Relaxed surfaces of MnRe7B16 (P-6m2)

Miller indices refer to the conventional cell with roughly a = 5.8 Å, c = 7.4 Å. A slab's termination, or an adsorbate's site, needn't be the most stable one. Unless it was free, the lattice is the bulk crystal's, which may come from another functional.

A (10-10) slab (32 B, 2 Mn and 14 Re atoms), relaxed in RPBE with the first 24 atoms held:
48
Lattice="5.8181 0 0 0 7.4711 0 0 0 22.9339" pbc="T T F"
Re 2.909 0 6.145
B 2.909 2.201 6.149
B 2.909 5.27 6.149
B 0 2.157 6.208
B 0 5.314 6.208
Mn 0 0 6.25
B 1.447 1.482 6.767
B 4.371 1.482 6.767
Re 1.447 3.736 6.845
Re 4.371 3.736 6.845
B 1.447 5.989 6.767
B 4.371 5.989 6.767
Re 1.456 0 8.528
Re 4.362 0 8.528
B 1.456 2.223 8.529
B 4.363 2.223 8.529
B 1.456 5.248 8.529
B 4.363 5.248 8.529
B 0 1.507 9.369
B 2.909 1.491 9.385
Re 0 3.736 9.369
Re 2.909 3.736 9.383
B 0 5.964 9.369
B 2.909 5.98 9.385
Re 0 0 11.088
Mn 2.909 0 11.095
B 0 2.224 11.058
B 2.909 2.168 11.054
B 0 5.247 11.058
B 2.909 5.303 11.054
B 1.471 1.502 11.888
B 4.347 1.502 11.888
Re 1.476 3.736 11.894
Re 4.342 3.736 11.894
B 1.471 5.969 11.888
B 4.347 5.969 11.888
Re 1.457 0 13.56
Re 4.361 0 13.56
B 1.457 2.224 13.657
B 4.361 2.224 13.657
B 1.457 5.248 13.657
B 4.361 5.248 13.657
B 0 1.527 14.274
B 2.909 1.524 14.277
Re 0 3.736 14.285
Re 2.909 3.736 14.293
B 0 5.945 14.274
B 2.909 5.947 14.277

A (10-10) slab with C added as an adsorbate (32 B, 1 C, 2 Mn and 14 Re atoms), relaxed in RPBE with the first 24 atoms held:
49
Lattice="5.8181 0 0 0 7.4711 0 0 0 22.9339" pbc="T T F"
Re 2.909 0 6.145
B 2.909 2.201 6.149
B 2.909 5.27 6.149
B 0 2.157 6.208
B 0 5.314 6.208
Mn 0 0 6.25
B 1.447 1.482 6.767
B 4.371 1.482 6.767
Re 1.447 3.736 6.845
Re 4.371 3.736 6.845
B 1.447 5.989 6.767
B 4.371 5.989 6.767
Re 1.456 0 8.528
Re 4.362 0 8.528
B 1.456 2.223 8.529
B 4.363 2.223 8.529
B 1.456 5.248 8.529
B 4.363 5.248 8.529
B 0 1.507 9.369
B 2.909 1.491 9.385
Re 0 3.736 9.369
Re 2.909 3.736 9.383
B 0 5.964 9.369
B 2.909 5.98 9.385
Mn 2.909 0 11.049
Re 0 0 11.084
B 0 2.222 11.06
B 2.909 2.171 11.052
B 0 5.249 11.06
B 2.909 5.3 11.052
B 1.473 1.507 11.89
B 4.344 1.507 11.89
Re 1.457 3.736 11.912
Re 4.361 3.735 11.912
B 1.473 5.964 11.89
B 4.344 5.964 11.89
Re 1.512 0 13.524
Re 4.306 0 13.524
B 1.419 2.22 13.665
B 4.399 2.22 13.664
B 1.418 5.251 13.665
B 4.399 5.251 13.665
B 2.909 1.551 14.228
B 2.909 5.92 14.228
Re 2.909 3.735 14.282
Re 0 3.735 14.371
B 0 1.448 14.575
B 0 6.023 14.574
C 0 0 15.075

A (10-10) slab with C added as an adsorbate (32 B, 1 C, 2 Mn and 14 Re atoms), relaxed in RPBE with the first 24 atoms held:
49
Lattice="5.8181 0 0 0 7.4711 0 0 0 22.9339" pbc="T T F"
B 0 1.527 6.17
B 2.909 1.526 6.17
Re 0 3.736 6.157
Re 2.909 3.736 6.155
B 0 5.944 6.17
B 2.909 5.945 6.17
B 1.456 2.223 6.789
B 4.362 2.223 6.789
B 1.456 5.248 6.789
B 4.362 5.248 6.789
Re 1.456 0 6.884
Re 4.362 0 6.884
B 1.469 1.491 8.554
B 4.349 1.491 8.554
Re 1.467 3.736 8.553
Re 4.351 3.736 8.553
B 1.469 5.98 8.554
B 4.349 5.98 8.554
Re 0 0 9.383
Mn 2.909 0 9.385
B 0 2.223 9.384
B 2.909 2.168 9.385
B 0 5.248 9.384
B 2.909 5.304 9.385
B 0 1.505 11.073
B 2.909 1.497 11.06
Re 0 3.736 11.065
Re 2.909 3.736 11.089
B 0 5.966 11.073
B 2.909 5.974 11.06
Re 1.474 0 11.929
Re 4.344 0 11.929
B 1.452 2.213 11.923
B 4.366 2.213 11.923
B 1.452 5.258 11.923
B 4.366 5.258 11.923
Re 1.39 3.735 13.571
Re 4.428 3.735 13.571
B 1.481 1.485 13.69
B 4.337 1.485 13.69
B 1.481 5.986 13.69
B 4.337 5.986 13.69
Mn 0 0 14.182
B 0 2.125 14.204
B 0 5.346 14.203
Re 2.909 0 14.384
B 2.909 2.288 14.607
B 2.909 5.185 14.607
C 2.909 3.736 15.118

A (10-10) slab with O added as an adsorbate (32 B, 2 Mn, 1 O and 14 Re atoms), relaxed in RPBE with the first 24 atoms held:
49
Lattice="5.8181 0 0 0 7.4711 0 0 0 22.9339" pbc="T T F"
B 0 1.527 6.17
B 2.909 1.526 6.17
Re 0 3.736 6.157
Re 2.909 3.736 6.155
B 0 5.944 6.17
B 2.909 5.945 6.17
B 1.456 2.223 6.789
B 4.362 2.223 6.789
B 1.456 5.248 6.789
B 4.362 5.248 6.789
Re 1.456 0 6.884
Re 4.362 0 6.884
B 1.469 1.491 8.554
B 4.349 1.491 8.554
Re 1.467 3.736 8.553
Re 4.351 3.736 8.553
B 1.469 5.98 8.554
B 4.349 5.98 8.554
Re 0 0 9.383
Mn 2.909 0 9.385
B 0 2.223 9.384
B 2.909 2.168 9.385
B 0 5.248 9.384
B 2.909 5.304 9.385
B 2.909 1.492 11.045
B 0 1.508 11.065
Re 0 3.736 11.11
Re 2.909 3.737 11.092
B 0 5.965 11.072
B 2.909 5.977 11.052
Re 1.465 0.002 11.902
Re 4.353 0.002 11.902
B 1.463 2.217 11.92
B 4.355 2.217 11.92
B 1.462 5.257 11.911
B 4.356 5.257 11.911
B 1.46 1.476 13.596
B 4.358 1.476 13.596
Re 1.43 3.737 13.611
Re 4.388 3.737 13.611
B 1.454 6.011 13.671
B 4.364 6.011 13.671
Mn 0 0.015 14.167
B 0 2.12 14.229
B 2.909 5.25 14.236
B 0 5.325 14.215
Re 2.909 0.017 14.391
B 2.909 2.239 14.585
O 2.908 1.487 15.764

A (10-10) slab with O added as an adsorbate (32 B, 2 Mn, 1 O and 14 Re atoms), relaxed in RPBE with the first 24 atoms held:
49
Lattice="5.8181 0 0 0 7.4711 0 0 0 22.9339" pbc="T T F"
Re 2.909 0 6.145
B 2.909 2.201 6.149
B 2.909 5.27 6.149
B 0 2.157 6.208
B 0 5.314 6.208
Mn 0 0 6.25
B 1.447 1.482 6.767
B 4.371 1.482 6.767
Re 1.447 3.736 6.845
Re 4.371 3.736 6.845
B 1.447 5.989 6.767
B 4.371 5.989 6.767
Re 1.456 0 8.528
Re 4.362 0 8.528
B 1.456 2.223 8.529
B 4.363 2.223 8.529
B 1.456 5.248 8.529
B 4.363 5.248 8.529
B 0 1.507 9.369
B 2.909 1.491 9.385
Re 0 3.736 9.369
Re 2.909 3.736 9.383
B 0 5.964 9.369
B 2.909 5.98 9.385
B 2.909 5.302 11.048
Re 0 0.001 11.093
Mn 2.909 0 11.097
B 0 2.225 11.06
B 2.909 2.169 11.054
B 0 5.247 11.054
B 1.477 1.499 11.883
B 4.341 1.499 11.883
Re 1.477 3.738 11.895
Re 4.341 3.738 11.895
B 1.477 5.973 11.894
B 4.341 5.973 11.894
Re 1.443 0.003 13.571
Re 4.375 0.003 13.571
B 1.474 5.247 13.577
B 4.344 5.247 13.577
B 1.463 2.243 13.658
B 4.355 2.243 13.658
B 2.909 1.501 14.218
B 0 1.537 14.261
Re 0 3.753 14.266
B 0 5.922 14.269
Re 2.909 3.757 14.39
B 2.909 5.979 14.566
O 2.909 5.254 15.759

A (10-10) slab with O added as an adsorbate (32 B, 2 Mn, 1 O and 14 Re atoms), relaxed in RPBE with the first 24 atoms held:
49
Lattice="5.8181 0 0 0 7.4711 0 0 0 22.9339" pbc="T T F"
B 0 1.527 6.17
B 2.909 1.526 6.17
Re 0 3.736 6.157
Re 2.909 3.736 6.155
B 0 5.944 6.17
B 2.909 5.945 6.17
B 1.456 2.223 6.789
B 4.362 2.223 6.789
B 1.456 5.248 6.789
B 4.362 5.248 6.789
Re 1.456 0 6.884
Re 4.362 0 6.884
B 1.469 1.491 8.554
B 4.349 1.491 8.554
Re 1.467 3.736 8.553
Re 4.351 3.736 8.553
B 1.469 5.98 8.554
B 4.349 5.98 8.554
Re 0 0 9.383
Mn 2.909 0 9.385
B 0 2.223 9.384
B 2.909 2.168 9.385
B 0 5.248 9.384
B 2.909 5.304 9.385
B 2.909 1.486 11.048
B 2.909 5.985 11.048
B 0 1.504 11.071
Re 0 3.736 11.099
Re 2.909 3.736 11.081
B 0 5.967 11.071
Re 1.464 0 11.897
Re 4.354 0 11.897
B 1.462 2.215 11.904
B 4.356 2.215 11.904
B 1.462 5.257 11.904
B 4.356 5.257 11.904
Re 1.425 3.736 13.593
Re 4.393 3.736 13.593
B 1.435 1.451 13.663
B 4.383 1.451 13.663
B 1.435 6.02 13.663
B 4.383 6.02 13.663
B 2.909 2.244 14.133
B 2.909 5.227 14.133
Mn 0 0 14.204
B 0 2.124 14.275
B 0 5.347 14.275
Re 2.909 0 14.565
O 2.909 0 16.29

A (10-10) slab (48 B, 3 Mn and 21 Re atoms), relaxed in r2SCAN with the first 24 atoms held:
72
Lattice="5.7749 0 0 0 7.4102 0 0 0 27.8745" pbc="T T F"
Re 0 0 12.262
Mn 2.887 0 12.261
B 0 2.207 12.262
B 2.887 2.151 12.261
B 0 5.204 12.262
B 2.887 5.259 12.261
B 1.459 1.476 13.086
B 4.316 1.476 13.086
Re 1.456 3.705 13.087
Re 4.319 3.705 13.087
B 1.459 5.935 13.086
B 4.316 5.935 13.086
Re 1.443 0 14.761
Re 4.332 0 14.761
B 1.443 2.207 14.761
B 4.332 2.207 14.761
B 1.443 5.204 14.761
B 4.332 5.204 14.761
B 0 1.476 15.613
B 2.887 1.494 15.595
Re 0 3.705 15.61
Re 2.887 3.705 15.595
B 0 5.935 15.613
B 2.887 5.916 15.595
Re 2.887 0 7.391
B 2.887 2.185 7.39
B 2.887 5.225 7.39
Mn 0 0 7.503
B 0 2.14 7.458
B 0 5.27 7.458
B 1.436 1.466 8.005
B 4.339 1.466 8.005
B 1.436 5.944 8.005
B 4.339 5.944 8.005
Re 1.435 3.705 8.083
Re 4.34 3.705 8.083
Re 1.448 0 9.763
Re 4.326 0 9.763
B 1.447 2.197 9.755
B 4.328 2.197 9.755
B 1.447 5.213 9.755
B 4.328 5.213 9.755
B 0 1.492 10.592
B 2.887 1.476 10.61
Re 0 3.705 10.564
Re 2.887 3.705 10.582
B 0 5.918 10.592
B 2.887 5.934 10.61
Mn 0 0 17.286
Re 2.887 0 17.29
B 0 2.153 17.265
B 2.887 2.209 17.268
B 2.887 5.201 17.268
B 0 5.257 17.265
B 1.426 1.487 18.089
B 4.348 1.487 18.089
Re 1.422 3.705 18.1
Re 4.353 3.705 18.1
B 1.426 5.923 18.089
B 4.348 5.923 18.089
Re 1.441 0 19.748
Re 4.334 0 19.748
B 1.441 2.207 19.85
B 4.334 2.207 19.85
B 1.441 5.203 19.85
B 4.334 5.203 19.85
B 0 1.509 20.463
B 2.887 1.512 20.46
Re 0 3.705 20.482
Re 2.887 3.705 20.473
B 0 5.901 20.463
B 2.887 5.898 20.46

A (10-10) slab (48 B, 3 Mn and 21 Re atoms), relaxed in r2SCAN with the first 24 atoms held:
72
Lattice="5.7749 0 0 0 7.4102 0 0 0 27.8499" pbc="T T F"
Re 1.443 0 12.261
Re 4.332 0 12.261
B 1.443 2.207 12.261
B 4.332 2.207 12.261
B 1.443 5.204 12.261
B 4.332 5.204 12.261
B 0 1.476 13.113
B 2.887 1.494 13.095
Re 0 3.705 13.11
Re 2.887 3.705 13.095
B 0 5.935 13.113
B 2.887 5.916 13.095
Mn 0 0 14.762
Re 2.887 0 14.764
B 0 2.151 14.762
B 2.887 2.207 14.763
B 2.887 5.204 14.763
B 0 5.259 14.762
B 1.428 1.476 15.587
B 4.347 1.476 15.587
Re 1.431 3.705 15.589
Re 4.344 3.705 15.589
B 1.428 5.935 15.587
B 4.347 5.935 15.587
Re 1.458 0 7.414
Re 4.316 0 7.414
B 1.447 2.192 7.409
B 4.328 2.192 7.409
B 1.447 5.218 7.409
B 4.328 5.218 7.409
B 0 1.499 8.016
B 2.887 1.487 8.026
B 0 5.911 8.016
B 2.887 5.923 8.026
Re 0 3.705 8.102
Re 2.887 3.705 8.122
Re 0 0 9.757
Mn 2.887 0 9.77
B 2.887 2.138 9.761
B 0 2.196 9.761
B 0 5.214 9.761
B 2.887 5.272 9.761
B 1.46 1.476 10.584
B 4.315 1.476 10.584
Re 1.456 3.705 10.565
Re 4.318 3.705 10.565
B 1.46 5.934 10.584
B 4.315 5.934 10.584
Re 1.443 0 17.282
Re 4.332 0 17.282
B 1.445 2.208 17.266
B 4.329 2.208 17.266
B 1.445 5.202 17.266
B 4.329 5.202 17.266
B 0 1.507 18.102
B 2.887 1.49 18.121
Re 0 3.705 18.108
Re 2.887 3.705 18.119
B 0 5.903 18.102
B 2.887 5.92 18.121
Mn 2.887 0 19.699
Re 0 0 19.759
B 2.887 2.142 19.854
B 0 2.21 19.864
B 0 5.2 19.864
B 2.887 5.269 19.854
B 1.454 1.47 20.429
B 4.321 1.47 20.429
B 1.454 5.94 20.429
B 4.321 5.94 20.429
Re 1.464 3.705 20.472
Re 4.311 3.705 20.472

A (11-20) slab (64 B, 4 Mn and 28 Re atoms), relaxed in r2SCAN:
96
Lattice="7.4102 0 0 0 10.0024 0 0 0 26.101" pbc="T T F"
B 1.546 5.903 7.313
B 5.864 5.903 7.313
B 2.16 7.472 7.328
B 5.251 7.472 7.328
Re 3.705 5.96 7.411
Re 0 7.403 7.427
B 2.205 4.954 8.605
B 5.205 4.954 8.605
B 1.47 8.394 8.632
B 5.941 8.394 8.632
Re 0 5.011 8.712
Re 3.705 8.347 8.716
Re 3.705 3.394 8.826
B 1.519 3.397 8.855
B 5.891 3.397 8.855
Mn 0 9.885 8.945
B 2.129 9.912 8.923
B 5.282 9.912 8.923
Re 3.705 0.823 10.136
Re 0 2.515 10.15
Re 3.705 5.848 10.143
B 1.458 0.855 10.161
B 5.952 0.855 10.161
B 2.213 2.478 10.155
B 5.198 2.478 10.155
B 1.481 5.817 10.168
B 5.929 5.817 10.168
Re 0 7.463 10.15
B 2.201 7.499 10.158
B 5.209 7.499 10.158
B 1.48 3.364 11.604
Re 3.705 3.356 11.597
B 5.93 3.364 11.604
Mn 0 4.997 11.593
B 2.152 5.01 11.599
B 5.258 5.01 11.599
B 1.493 8.325 11.61
Re 3.705 8.333 11.601
B 5.917 8.325 11.61
Re 0 9.997 11.625
B 2.203 9.994 11.614
B 5.208 9.994 11.614
Re 3.705 0.827 13.044
Re 0 2.502 13.026
B 2.209 2.501 13.042
B 5.201 2.501 13.042
B 1.479 5.828 13.035
B 5.931 5.828 13.035
B 1.479 0.826 13.066
B 5.931 0.826 13.066
Re 3.705 5.828 13.057
Re 0 7.504 13.075
B 2.209 7.502 13.059
B 5.201 7.502 13.059
B 2.152 0.009 14.502
B 5.258 0.009 14.502
B 1.493 3.323 14.491
Re 3.705 3.332 14.5
B 5.917 3.323 14.491
Re 0 4.996 14.475
B 2.203 4.993 14.487
B 5.208 4.993 14.487
B 1.48 8.365 14.497
Re 3.705 8.357 14.504
B 5.93 8.365 14.497
Mn 0 9.998 14.508
B 1.481 0.816 15.933
B 5.929 0.816 15.933
B 2.201 2.498 15.943
B 5.209 2.498 15.943
B 1.458 5.856 15.94
B 5.952 5.856 15.94
B 2.213 7.479 15.946
B 5.198 7.479 15.946
Re 3.705 0.847 15.958
Re 0 2.462 15.951
Re 3.705 5.824 15.965
Re 0 7.516 15.951
Mn 0 4.884 17.156
B 2.129 4.911 17.178
B 5.282 4.911 17.178
B 1.519 8.398 17.246
B 5.891 8.398 17.246
Re 3.705 8.395 17.275
Re 0 0.01 17.389
Re 3.705 3.346 17.385
B 1.47 3.393 17.469
B 5.941 3.393 17.469
B 2.205 9.955 17.496
B 5.205 9.955 17.496
Re 3.705 0.959 18.69
Re 0 2.401 18.674
B 1.546 0.902 18.788
B 5.864 0.902 18.788
B 2.16 2.471 18.773
B 5.251 2.471 18.773

A (21-30) slab (96 B, 6 Mn and 42 Re atoms), relaxed in r2SCAN with the first 60 atoms held:
144
Lattice="7.4102 0 0 0 15.2789 0 0 0 27.1379" pbc="T T F"
B 1.476 6.536 11.341
Re 3.705 6.539 11.344
B 5.935 6.536 11.341
B 1.494 14.188 11.355
Re 3.705 14.188 11.355
B 5.916 14.188 11.355
Re 0 3.273 11.984
B 2.207 3.273 11.984
B 5.204 3.273 11.984
Mn 0 10.913 11.985
B 2.151 10.913 11.985
B 5.259 10.913 11.985
B 1.476 1.631 12.317
Re 3.705 1.632 12.313
B 5.935 1.631 12.317
B 1.476 9.294 12.296
Re 3.705 9.291 12.297
B 5.935 9.294 12.296
Re 0 6.004 12.93
B 2.207 6.003 12.93
B 5.204 6.003 12.93
Re 0 13.641 12.931
B 2.207 13.642 12.931
B 5.204 13.642 12.931
B 1.494 4.365 13.245
Re 3.705 4.365 13.245
B 5.916 4.365 13.245
B 1.476 11.993 13.231
Re 3.705 11.995 13.234
B 5.935 11.993 13.231
Mn 0 1.091 13.875
B 2.151 1.091 13.875
B 5.259 1.091 13.875
Re 0 8.73 13.874
B 2.207 8.73 13.874
B 5.204 8.73 13.874
B 1.476 7.088 14.207
Re 3.705 7.089 14.204
B 5.935 7.088 14.207
Re 3.705 14.748 14.187
B 1.476 14.751 14.187
B 5.935 14.751 14.187
Re 0 3.819 14.821
B 2.207 3.819 14.821
B 5.204 3.819 14.821
Re 0 11.46 14.82
B 2.207 11.46 14.82
B 5.204 11.46 14.82
B 1.476 2.171 15.122
Re 3.705 2.173 15.124
B 5.935 2.171 15.122
B 1.494 9.822 15.135
Re 3.705 9.822 15.135
B 5.916 9.822 15.135
Mn 0 6.548 15.765
B 2.151 6.548 15.765
B 5.259 6.548 15.765
Re 0 14.187 15.764
B 2.207 14.187 15.764
B 5.204 14.187 15.764
B 2.16 12.51 7.313
B 5.25 12.51 7.313
Re 0 12.46 7.425
B 1.546 10.97 7.606
B 5.864 10.97 7.606
Re 3.705 11.046 7.69
B 1.47 13.664 8.418
B 5.94 13.664 8.418
Mn 0 15.186 8.441
B 2.142 15.2 8.412
B 5.269 15.2 8.412
Re 3.705 13.646 8.512
B 2.205 10.29 9.057
B 5.205 10.29 9.057
Re 0 10.37 9.153
Re 0 2.685 9.277
B 2.186 2.683 9.277
B 5.224 2.683 9.277
B 1.465 1.11 9.388
B 5.945 1.11 9.388
Re 3.705 1.079 9.463
B 1.518 8.809 9.596
Re 3.705 8.803 9.567
B 5.893 8.809 9.596
Re 0 13.051 10.089
B 2.201 13.087 10.092
B 5.209 13.087 10.092
B 1.469 3.86 10.327
B 5.942 3.86 10.327
Mn 0 5.383 10.327
B 2.14 5.402 10.286
B 5.27 5.402 10.286
Re 3.705 3.823 10.408
B 1.481 11.438 10.427
B 5.93 11.438 10.427
Re 3.705 11.455 10.402
Re 0 0.549 11.048
B 2.2 0.546 11.046
B 5.21 0.546 11.046
Re 0 8.181 11.029
B 2.211 8.151 11.045
B 5.199 8.151 11.045
B 1.484 4.934 16.07
Re 3.705 4.934 16.088
B 5.926 4.934 16.07
B 1.464 12.58 16.08
Re 3.705 12.553 16.106
B 5.946 12.58 16.08
Re 0 1.64 16.692
Re 0 9.252 16.728
B 2.203 9.281 16.714
B 5.207 9.281 16.714
B 2.209 1.606 16.787
B 5.202 1.606 16.787
B 1.515 0.031 16.885
Re 3.705 0.036 16.9
B 5.895 0.031 16.885
B 1.483 7.626 17.02
B 5.927 7.626 17.02
Re 3.705 7.659 17.039
Mn 0 11.858 17.459
B 2.133 11.89 17.475
B 5.277 11.89 17.475
Re 0 4.386 17.633
B 2.21 4.35 17.731
B 5.201 4.35 17.731
B 1.511 2.781 17.833
Re 3.705 2.775 17.849
B 5.899 2.781 17.833
Re 3.705 10.39 17.967
B 1.47 10.454 18.043
B 5.94 10.454 18.043
Re 0 7.119 18.606
B 2.205 7.088 18.727
B 5.205 7.088 18.727
B 1.51 5.523 18.772
Re 3.705 5.514 18.804
B 5.9 5.523 18.772
Re 0 9.711 19.416
B 2.16 9.8 19.5
B 5.25 9.8 19.5
Re 3.705 8.303 19.708
B 1.546 8.263 19.814
B 5.864 8.263 19.814

A (20-21) slab (80 B, 5 Mn and 35 Re atoms), relaxed in r2SCAN with the first 48 atoms held:
120
Lattice="5.7749 0 0 2.8874 15.6415 0 0 0 26.9575" pbc="T T F"
Re 1.445 6.222 11.31
Re 4.33 6.222 11.31
Re 2.887 14.042 11.312
Mn 5.775 14.042 11.311
B 5.775 4.54 11.623
B 2.887 4.551 11.646
B 4.347 12.381 11.62
B 7.203 12.381 11.62
B 2.887 0.439 11.999
B 5.775 0.491 12.017
B 4.33 8.313 12.016
B 7.22 8.313 12.016
B 2.887 7.348 12.59
B 5.775 7.371 12.578
B 4.347 15.177 12.564
B 7.203 15.177 12.564
B 5.775 3.331 12.976
B 2.887 3.384 12.992
B 4.33 11.152 12.974
B 7.22 11.152 12.974
Re 1.456 1.647 13.278
Re 4.319 1.647 13.278
Re 2.887 9.461 13.299
Re 5.775 9.466 13.285
Mn 2.887 5.422 13.68
Re 5.775 5.422 13.681
Re 4.33 13.243 13.68
Re 7.22 13.243 13.68
B 1.459 3.76 13.99
B 4.316 3.76 13.99
B 2.887 11.573 14.015
B 5.775 11.561 13.992
B 2.887 7.46 14.368
B 5.775 7.513 14.387
B 4.33 15.334 14.385
B 7.22 15.334 14.385
B 1.459 6.557 14.933
B 4.316 6.557 14.933
B 5.775 14.392 14.948
B 2.887 14.369 14.959
B 1.443 2.532 15.344
B 4.332 2.532 15.344
B 5.775 10.352 15.345
B 2.887 10.405 15.362
Re 4.319 8.669 15.648
Re 7.231 8.669 15.648
Re 2.887 0.846 15.655
Re 5.775 0.841 15.668
B 2.887 1.849 7.657
B 5.775 1.85 7.659
B 1.445 1.083 7.855
B 4.33 1.083 7.855
B 2.887 4.914 8.336
B 5.775 4.924 8.412
B 4.329 12.616 8.367
B 7.221 12.616 8.367
Re 1.443 3.226 8.582
Re 4.332 3.226 8.582
Re 2.887 11.059 8.626
Re 5.775 11.061 8.65
Re 4.347 14.798 9.01
Re 7.203 14.798 9.01
B 1.437 5.383 9.143
B 4.338 5.383 9.143
Re 2.887 6.992 9.072
B 5.775 13.147 9.144
Mn 5.775 6.954 9.176
B 2.887 13.146 9.159
B 5.775 9.04 9.594
B 2.887 9.097 9.64
B 1.45 1.255 9.663
B 4.325 1.255 9.663
B 2.887 0.287 10.227
B 5.775 0.318 10.204
B 4.354 8.175 10.165
B 7.196 8.175 10.165
B 1.446 4.14 10.605
B 4.329 4.14 10.605
B 2.887 11.936 10.6
B 5.775 11.99 10.612
Re 2.887 2.435 10.926
Re 5.775 2.436 10.91
Re 4.344 10.265 10.929
Re 7.206 10.265 10.929
Re 1.444 4.634 16.03
Re 4.331 4.634 16.03
Mn 2.887 12.459 16.043
Re 5.775 12.455 16.055
B 5.775 2.946 16.364
B 2.887 2.954 16.365
B 4.314 10.779 16.355
B 7.235 10.779 16.355
B 2.887 14.528 16.734
B 1.439 6.694 16.799
B 4.336 6.694 16.799
B 5.775 14.571 16.761
B 2.887 5.795 17.315
B 4.314 13.626 17.282
B 7.236 13.626 17.282
B 5.775 5.77 17.353
B 2.887 1.738 17.831
B 5.775 1.783 17.826
B 4.33 9.55 17.828
B 7.219 9.55 17.828
Re 2.887 7.908 17.913
Re 5.775 7.909 17.908
Re 1.433 0.092 17.961
Re 4.342 0.092 17.961
Mn 5.775 3.778 18.2
Re 2.887 3.832 18.332
Re 4.335 11.689 18.362
Re 7.214 11.689 18.362
B 1.423 2.348 18.547
B 4.352 2.348 18.547
B 2.887 10.013 18.623
B 5.775 9.995 18.632
B 4.342 13.815 19.099
B 7.208 13.815 19.099
B 5.775 13.036 19.318
B 2.887 13.068 19.274
